Relaxed structures: Fm-3m Al(100) on Pm-3m MgPd(100)

5 cells of Al(100) on 4 of MgPd(100), with [031] along [010]; the film is strained by −0.1% and −0.1% in the plane and +0.2% along its normal. The learned potential PET-MAD placed the film on the substrate, for up to three pairs of terminations. DFT then relaxed up to 6 Å on each side of the interface, with the rest of the substrate held and the rest of the film rigid, and the same atoms of each slab alone.

The strained slab of Fm-3m Al(100) alone (Al30), relaxed in r2SCAN+rVV10:
30
Lattice="6.2844 0 0 0 6.2844 0 0 0 24" pbc="T T F"
Al 4.602 0.451 7.073
Al 0.832 1.708 7.073
Al 3.345 2.965 7.073
Al 5.859 4.222 7.073
Al 2.089 5.479 7.073
Al 2.717 1.08 9.075
Al 5.231 2.337 9.075
Al 1.46 3.594 9.075
Al 3.974 4.851 9.075
Al 0.203 6.107 9.075
Al 4.603 0.451 11.048
Al 0.832 1.708 11.048
Al 3.346 2.965 11.048
Al 5.86 4.222 11.048
Al 2.089 5.479 11.048
Al 2.718 1.08 13.011
Al 5.231 2.337 13.011
Al 1.461 3.594 13.011
Al 3.975 4.851 13.011
Al 0.204 6.107 13.011
Al 4.6 0.45 15.025
Al 0.83 1.707 15.025
Al 3.343 2.964 15.025
Al 5.857 4.221 15.025
Al 2.087 5.478 15.025
Al 2.716 1.078 17.055
Al 5.229 2.335 17.055
Al 1.459 3.591 17.055
Al 3.972 4.848 17.055
Al 0.202 6.105 17.055
